Relaxed structures from a DFT study of Si on C's site at the Si core of the Lomer edge dislocation in SiC (F-43m)

They can include metastable forms and reference structures, such as a clean host or a free molecule. Learned potentials proposed many of the starting structures, and made any amorphous part.

The defect in the perfect supercell (C287Si289, charge -2), relaxed in r2SCAN:
576
Lattice="16.0065 -15.0911 0 16.0065 15.0911 0 0 0 12.3218" pbc="T T T"
C 16.013 -13.2 0
Si 17.79 -12.574 0.001
C 12.45 -10.683 0.001
C 17.785 -10.688 0
Si 14.229 -10.057 0
Si 19.562 -10.063 0
C 8.891 -8.17 0
C 14.227 -8.172 0
C 19.559 -8.177 0.001
Si 21.336 -7.551 0.001
Si 10.67 -7.543 0
Si 16.005 -7.545 0
C 10.67 -5.658 0
C 16.003 -5.659 0
C 21.332 -5.663 0.002
Si 7.114 -5.029 0
Si 12.448 -5.031 0
Si 17.78 -5.031 0
Si 23.11 -5.037 0.005
C 7.116 -3.143 0
C 12.447 -3.145 0
C 17.776 -3.144 0
C 23.046 -3.143 0.039
C 28.531 -3.145 0.04
Si 3.565 -2.514 0
Si 8.894 -2.516 0
Si 14.225 -2.517 0
Si 19.551 -2.515 0.002
C 3.562 -0.628 0
C 8.894 -0.631 0
C 14.227 -0.632 0
C 19.558 -0.628 0
C 24.874 -0.559 0.039
C 30.251 -0.622 0.002
Si 0.013 0.006 0.002
Si 5.339 -0.001 0
Si 10.672 -0.004 0
Si 16.004 -0.001 0
Si 21.336 0.005 0.002
Si 26.68 0.012 0.005
C 5.337 1.884 0
C 10.673 1.881 0
C 16.006 1.885 -0.001
C 21.339 1.891 0
C 26.678 1.898 0.002
Si 7.115 2.509 0.001
Si 12.451 2.507 0.001
Si 17.783 2.516 -0.001
Si 23.115 2.527 0.001
Si 28.459 2.525 0
C 7.113 4.393 0
C 12.453 4.391 0.002
C 17.785 4.402 -0.001
C 23.117 4.411 0
Si 8.893 5.016 0.002
Si 14.229 5.026 0
Si 19.562 5.033 -0.001
Si 24.897 5.036 0
C 8.892 6.899 0.002
C 14.231 6.913 0.001
C 19.564 6.919 -0.001
Si 10.687 7.497 0.023
Si 16.008 7.545 0
Si 21.341 7.55 -0.001
C 10.698 9.362 0.04
C 16.011 9.431 0.001
C 21.343 9.435 -0.001
Si 12.462 10.053 0.004
Si 17.79 10.062 0
C 17.796 11.948 0.001
Si 14.278 12.578 0.023
Si 24.772 -2.425 0.209
Si 15.119 -12.575 1.54
C 15.117 -10.688 1.54
C 20.454 -10.69 1.54
Si 11.559 -10.056 1.541
Si 16.895 -10.061 1.54
C 11.559 -8.171 1.541
C 16.893 -8.175 1.541
C 22.231 -8.176 1.54
Si 8.002 -7.542 1.54
Si 13.337 -7.545 1.541
Si 18.67 -7.547 1.541
C 8.003 -5.657 1.54
C 13.336 -5.659 1.54
C 18.666 -5.661 1.541
C 24.009 -5.661 1.541
Si 9.781 -5.03 1.54
Si 15.114 -5.031 1.54
Si 20.442 -5.031 1.543
Si 25.789 -5.038 1.547
C 4.452 -3.142 1.54
C 9.782 -3.145 1.54
C 15.112 -3.146 1.54
Si 6.229 -2.514 1.54
Si 11.559 -2.517 1.54
Si 16.888 -2.516 1.54
Si 27.574 -2.512 1.547
C 0.899 -0.627 1.542
C 6.228 -0.629 1.54
C 11.561 -0.632 1.54
C 16.892 -0.629 1.54
C 22.218 -0.619 1.549
C 27.568 -0.626 1.541
Si 2.675 0.002 1.541
Si 8.006 -0.002 1.54
Si 13.339 -0.004 1.54
Si 18.669 0.002 1.54
Si 29.351 0.002 1.54
C 2.672 1.888 1.541
C 8.005 1.882 1.541
C 13.34 1.88 1.54
C 18.671 1.888 1.54
C 29.346 1.889 1.54
Si 4.449 2.515 1.54
Si 9.784 2.508 1.542
Si 15.117 2.512 1.54
Si 20.449 2.52 1.54
Si 25.785 2.526 1.543
C 9.785 4.392 1.542
C 15.119 4.399 1.54
C 20.451 4.406 1.54
C 25.787 4.41 1.541
Si 6.226 5.028 1.54
Si 11.568 5.01 1.548
Si 16.896 5.03 1.54
Si 22.228 5.038 1.54
C 16.898 6.916 1.54
C 22.23 6.923 1.54
Si 8.004 7.54 1.54
Si 13.345 7.537 1.545
Si 18.676 7.547 1.54
C 13.348 9.426 1.545
C 18.678 9.433 1.54
Si 15.128 10.058 1.544
Si 20.455 10.063 1.54
Si 16.917 12.577 1.548
C 20.418 -3.144 1.554
C 25.789 -3.144 1.611
Si 22.182 -2.511 1.565
Si 23.99 0.045 1.565
C 23.997 1.919 1.554
C 11.573 6.886 1.556
C 15.15 11.946 1.556
C 16.008 -13.204 3.08
Si 17.787 -12.575 3.08
C 12.448 -10.688 3.08
C 17.785 -10.689 3.08
Si 14.227 -10.06 3.081
Si 19.564 -10.06 3.08
C 8.891 -8.169 3.081
C 14.226 -8.175 3.081
C 19.562 -8.174 3.08
Si 10.669 -7.543 3.081
Si 16.003 -7.546 3.081
Si 21.341 -7.545 3.08
C 10.669 -5.658 3.08
C 16.001 -5.661 3.081
C 21.338 -5.658 3.081
Si 7.115 -5.028 3.08
Si 12.447 -5.031 3.08
Si 17.777 -5.031 3.081
Si 23.117 -5.028 3.082
C 7.117 -3.143 3.08
C 12.446 -3.146 3.08
C 17.768 -3.144 3.084
C 23.109 -3.14 3.087
C 28.465 -3.146 3.083
Si 3.567 -2.514 3.082
Si 8.894 -2.516 3.08
Si 14.223 -2.518 3.08
Si 19.54 -2.513 3.087
Si 24.893 -2.511 3.114
C 3.563 -0.627 3.081
C 8.895 -0.63 3.08
C 14.226 -0.633 3.08
C 19.552 -0.625 3.083
C 24.891 -0.619 3.087
C 30.239 -0.629 3.081
Si 0.005 0.001 3.081
Si 5.34 0.001 3.081
Si 10.672 -0.004 3.081
Si 16.003 -0.001 3.08
Si 21.328 0.009 3.085
Si 26.674 0.003 3.082
C 5.339 1.887 3.081
C 10.674 1.881 3.081
C 16.005 1.885 3.08
C 21.334 1.896 3.083
C 26.675 1.89 3.081
Si 7.117 2.514 3.081
Si 12.453 2.505 3.082
Si 17.782 2.517 3.079
Si 23.11 2.536 3.087
Si 28.455 2.517 3.08
C 7.116 4.4 3.081
C 12.456 4.388 3.085
C 17.785 4.402 3.079
C 23.114 4.417 3.084
Si 8.895 5.026 3.081
Si 14.232 5.025 3.082
Si 19.562 5.034 3.079
Si 24.896 5.037 3.081
C 8.895 6.914 3.081
C 14.235 6.911 3.083
C 19.564 6.92 3.079
Si 10.677 7.537 3.083
Si 16.011 7.543 3.081
Si 21.341 7.551 3.079
C 10.676 9.425 3.083
C 16.015 9.429 3.083
C 21.344 9.436 3.079
Si 12.455 10.057 3.081
Si 17.792 10.061 3.082
C 17.8 11.947 3.085
Si 14.239 12.575 3.083
Si 15.118 -12.576 4.621
C 15.117 -10.69 4.62
C 20.454 -10.689 4.62
Si 11.558 -10.059 4.621
Si 16.895 -10.061 4.62
C 11.558 -8.173 4.62
C 16.894 -8.175 4.62
C 22.232 -8.174 4.62
Si 8.002 -7.541 4.621
Si 13.336 -7.546 4.62
Si 18.672 -7.546 4.621
C 8.003 -5.656 4.62
C 13.335 -5.66 4.621
C 18.669 -5.659 4.62
C 24.01 -5.659 4.62
Si 9.781 -5.03 4.62
Si 15.112 -5.032 4.621
Si 20.447 -5.029 4.621
Si 25.791 -5.034 4.62
C 4.456 -3.142 4.62
C 9.782 -3.144 4.62
C 15.107 -3.146 4.621
C 20.438 -3.141 4.621
C 25.79 -3.145 4.621
Si 6.231 -2.514 4.62
Si 11.559 -2.517 4.621
Si 16.881 -2.516 4.621
Si 22.216 -2.511 4.62
Si 27.571 -2.517 4.621
C 0.894 -0.629 4.62
C 6.229 -0.628 4.62
C 11.561 -0.633 4.62
C 16.888 -0.629 4.621
C 22.221 -0.622 4.621
C 27.567 -0.629 4.621
Si 2.672 0.001 4.621
Si 8.007 -0.001 4.621
Si 13.339 -0.006 4.621
Si 18.664 0.004 4.621
Si 24 0.013 4.621
Si 29.347 -0.001 4.62
C 2.67 1.887 4.62
C 8.006 1.885 4.62
C 13.342 1.877 4.621
C 18.669 1.89 4.621
C 24.002 1.899 4.62
C 29.345 1.886 4.621
Si 4.449 2.516 4.621
Si 9.785 2.511 4.62
Si 15.118 2.511 4.621
Si 20.445 2.523 4.621
Si 25.784 2.52 4.62
C 9.785 4.398 4.62
C 15.121 4.397 4.621
C 20.449 4.409 4.62
C 25.785 4.406 4.621
Si 6.226 5.03 4.62
Si 11.566 5.022 4.621
Si 16.898 5.029 4.62
Si 22.225 5.044 4.62
C 11.566 6.908 4.621
C 16.9 6.915 4.62
C 22.228 6.927 4.62
Si 8.005 7.545 4.621
Si 13.344 7.541 4.62
Si 18.677 7.546 4.62
C 13.345 9.428 4.62
C 18.68 9.432 4.62
Si 15.124 10.059 4.621
Si 20.457 10.063 4.62
C 15.127 11.945 4.62
Si 16.906 12.576 4.62
Si 24.893 -2.511 6.127
C 16.008 -13.204 6.16
Si 17.787 -12.575 6.16
C 12.448 -10.688 6.161
C 17.785 -10.689 6.161
Si 14.227 -10.061 6.16
Si 19.564 -10.061 6.161
C 8.891 -8.169 6.16
C 14.226 -8.175 6.16
C 19.562 -8.174 6.161
Si 10.669 -7.543 6.16
Si 16.003 -7.546 6.16
Si 21.341 -7.545 6.161
C 10.669 -5.658 6.161
C 16.001 -5.661 6.16
C 21.338 -5.658 6.16
Si 7.115 -5.028 6.161
Si 12.447 -5.031 6.161
Si 17.778 -5.031 6.16
Si 23.116 -5.028 6.159
C 7.117 -3.143 6.161
C 12.446 -3.146 6.161
C 17.768 -3.144 6.157
C 23.109 -3.14 6.154
C 28.465 -3.146 6.158
Si 3.567 -2.514 6.158
Si 8.894 -2.515 6.161
Si 14.223 -2.518 6.161
Si 19.54 -2.513 6.154
C 3.563 -0.628 6.16
C 8.895 -0.63 6.16
C 14.226 -0.633 6.162
C 19.552 -0.625 6.158
C 24.891 -0.619 6.154
C 30.238 -0.629 6.16
Si 0.004 0.001 6.16
Si 5.34 0.001 6.16
Si 10.672 -0.004 6.16
Si 16.003 -0.001 6.162
Si 21.328 0.01 6.156
Si 26.674 0.003 6.159
C 5.338 1.887 6.16
C 10.674 1.881 6.16
C 16.006 1.885 6.162
C 21.334 1.896 6.158
C 26.675 1.89 6.16
Si 7.116 2.514 6.16
Si 12.453 2.506 6.159
Si 17.782 2.517 6.162
Si 23.11 2.536 6.154
Si 28.455 2.517 6.161
C 7.116 4.4 6.16
C 12.456 4.388 6.156
C 17.785 4.402 6.162
C 23.114 4.417 6.157
Si 8.895 5.027 6.16
Si 14.232 5.025 6.159
Si 19.561 5.034 6.162
Si 24.896 5.037 6.16
C 8.895 6.913 6.16
C 14.235 6.911 6.159
C 19.564 6.92 6.161
Si 10.676 7.536 6.158
Si 16.011 7.543 6.16
Si 21.341 7.551 6.161
C 10.677 9.425 6.158
C 16.015 9.429 6.158
C 21.344 9.436 6.161
Si 12.455 10.058 6.16
Si 17.792 10.061 6.159
C 17.801 11.947 6.156
Si 14.238 12.575 6.158
C 25.789 -3.144 7.63
Si 15.119 -12.575 7.701
C 15.117 -10.688 7.701
C 20.454 -10.69 7.701
Si 11.559 -10.056 7.7
Si 16.895 -10.061 7.701
C 11.559 -8.171 7.7
C 16.893 -8.175 7.7
C 22.231 -8.176 7.701
Si 8.002 -7.542 7.701
Si 13.337 -7.545 7.701
Si 18.67 -7.547 7.7
C 8.003 -5.657 7.701
C 13.336 -5.659 7.701
C 18.666 -5.661 7.7
C 24.009 -5.661 7.7
Si 9.781 -5.03 7.701
Si 15.114 -5.032 7.701
Si 20.442 -5.031 7.698
Si 25.789 -5.038 7.694
C 4.452 -3.142 7.7
C 9.782 -3.145 7.701
C 15.112 -3.146 7.701
C 20.419 -3.144 7.687
Si 6.229 -2.514 7.701
Si 11.559 -2.517 7.701
Si 16.888 -2.516 7.701
Si 22.183 -2.511 7.676
Si 27.574 -2.513 7.694
C 0.899 -0.627 7.698
C 6.228 -0.629 7.7
C 11.56 -0.632 7.701
C 16.892 -0.629 7.702
C 22.218 -0.619 7.692
C 27.568 -0.627 7.701
Si 2.675 0.002 7.7
Si 8.006 -0.002 7.7
Si 13.339 -0.004 7.702
Si 18.669 0.002 7.701
Si 23.989 0.045 7.676
Si 29.351 0.002 7.701
C 2.672 1.888 7.7
C 8.005 1.882 7.7
C 13.34 1.88 7.701
C 18.671 1.888 7.702
C 23.997 1.919 7.687
C 29.346 1.889 7.701
Si 4.449 2.515 7.7
Si 9.784 2.508 7.7
Si 15.117 2.512 7.701
Si 20.449 2.52 7.701
Si 25.785 2.526 7.699
C 9.785 4.392 7.698
C 15.119 4.399 7.701
C 20.451 4.406 7.702
C 25.786 4.41 7.7
Si 6.226 5.028 7.701
Si 11.568 5.01 7.693
Si 16.896 5.03 7.702
Si 22.228 5.038 7.701
C 11.573 6.886 7.685
C 16.898 6.916 7.701
C 22.23 6.923 7.701
Si 8.004 7.54 7.701
Si 13.345 7.537 7.697
Si 18.676 7.547 7.701
C 13.348 9.426 7.696
C 18.678 9.433 7.701
Si 15.128 10.059 7.697
Si 20.455 10.063 7.701
C 15.151 11.946 7.685
Si 16.917 12.577 7.693
Si 24.772 -2.425 9.032
C 16.013 -13.2 9.241
Si 17.79 -12.574 9.241
C 12.45 -10.683 9.24
C 17.785 -10.688 9.241
Si 14.229 -10.057 9.241
Si 19.562 -10.063 9.241
C 8.891 -8.17 9.241
C 14.227 -8.172 9.241
C 19.559 -8.177 9.24
Si 21.335 -7.552 9.241
Si 10.67 -7.543 9.241
Si 16.005 -7.545 9.241
C 10.67 -5.658 9.241
C 16.003 -5.659 9.241
C 21.332 -5.663 9.239
Si 7.115 -5.028 9.241
Si 12.448 -5.031 9.241
Si 17.78 -5.031 9.241
Si 23.111 -5.037 9.236
C 7.116 -3.143 9.241
C 12.447 -3.145 9.241
C 17.776 -3.145 9.241
C 23.047 -3.143 9.203
C 28.531 -3.145 9.202
Si 3.565 -2.514 9.241
Si 8.893 -2.516 9.241
Si 14.225 -2.517 9.242
Si 19.551 -2.515 9.24
C 3.562 -0.628 9.241
C 8.894 -0.631 9.241
C 14.227 -0.632 9.242
C 19.558 -0.628 9.241
C 24.873 -0.558 9.202
C 30.251 -0.622 9.239
Si 0.013 0.006 9.239
Si 5.339 -0.001 9.241
Si 10.672 -0.004 9.241
Si 16.004 -0.001 9.242
Si 21.336 0.004 9.239
Si 26.68 0.013 9.236
C 5.337 1.884 9.241
C 10.673 1.881 9.241
C 16.006 1.885 9.242
C 21.339 1.891 9.241
C 26.678 1.898 9.239
Si 7.115 2.51 9.241
Si 12.451 2.507 9.241
Si 17.783 2.516 9.242
Si 23.116 2.528 9.239
Si 28.459 2.525 9.241
C 7.113 4.393 9.241
C 12.453 4.391 9.24
C 17.785 4.402 9.242
C 23.117 4.411 9.241
Si 8.893 5.016 9.239
Si 14.229 5.026 9.241
Si 19.562 5.033 9.242
Si 24.897 5.036 9.241
C 8.892 6.899 9.239
C 14.231 6.913 9.241
C 19.564 6.919 9.242
Si 10.687 7.498 9.218
Si 16.008 7.545 9.241
Si 21.341 7.55 9.241
C 10.697 9.362 9.201
C 16.011 9.432 9.241
C 21.343 9.435 9.241
Si 12.462 10.052 9.238
Si 17.79 10.062 9.241
C 17.796 11.948 9.239
Si 14.279 12.578 9.218
Si 15.13 -12.56 10.781
C 15.123 -10.679 10.781
C 20.447 -10.699 10.781
Si 11.56 -10.056 10.782
Si 16.899 -10.056 10.781
C 11.559 -8.171 10.781
C 16.895 -8.171 10.781
C 22.211 -8.202 10.781
Si 8.002 -7.542 10.781
Si 13.337 -7.544 10.781
Si 18.672 -7.545 10.781
C 8.003 -5.657 10.781
C 13.336 -5.659 10.781
C 18.669 -5.659 10.781
C 23.962 -5.728 10.781
Si 25.789 -5.296 10.782
Si 9.781 -5.03 10.781
Si 15.114 -5.031 10.782
Si 20.447 -5.031 10.782
C 4.451 -3.143 10.781
C 9.782 -3.144 10.781
C 15.113 -3.145 10.781
C 20.439 -3.144 10.781
Si 25.791 -3.145 10.781
Si 6.228 -2.515 10.781
Si 11.56 -2.517 10.782
Si 16.889 -2.516 10.782
Si 22.215 -2.51 10.782
Si 27.818 -2.426 10.781
C 0.898 -0.627 10.781
C 6.228 -0.63 10.781
C 11.56 -0.632 10.781
C 16.893 -0.629 10.781
C 22.226 -0.625 10.781
C 27.616 -0.56 10.782
Si 2.674 0 10.781
Si 8.005 -0.003 10.782
Si 13.339 -0.004 10.781
Si 18.671 0.001 10.782
Si 24 0.014 10.782
Si 29.381 0.042 10.781
C 2.67 1.885 10.781
C 8.005 1.882 10.781
C 13.34 1.881 10.781
C 18.673 1.887 10.781
C 24.005 1.899 10.781
C 29.364 1.916 10.781
Si 4.446 2.51 10.781
Si 9.783 2.507 10.781
Si 15.117 2.513 10.782
Si 20.451 2.518 10.782
Si 25.787 2.522 10.781
C 9.783 4.391 10.781
C 15.118 4.399 10.781
C 20.451 4.405 10.781
C 25.787 4.408 10.781
Si 6.216 5.013 10.781
Si 11.565 5.015 10.782
Si 16.896 5.03 10.781
Si 22.229 5.037 10.781
C 11.566 6.897 10.781
C 16.897 6.917 10.781
C 22.23 6.922 10.781
Si 7.977 7.498 10.782
Si 13.341 7.538 10.781
Si 18.675 7.547 10.781
C 13.344 9.428 10.781
C 18.677 9.433 10.781
Si 15.125 10.061 10.782
Si 20.455 10.063 10.781
C 15.137 11.949 10.782
Si 16.912 12.578 10.781
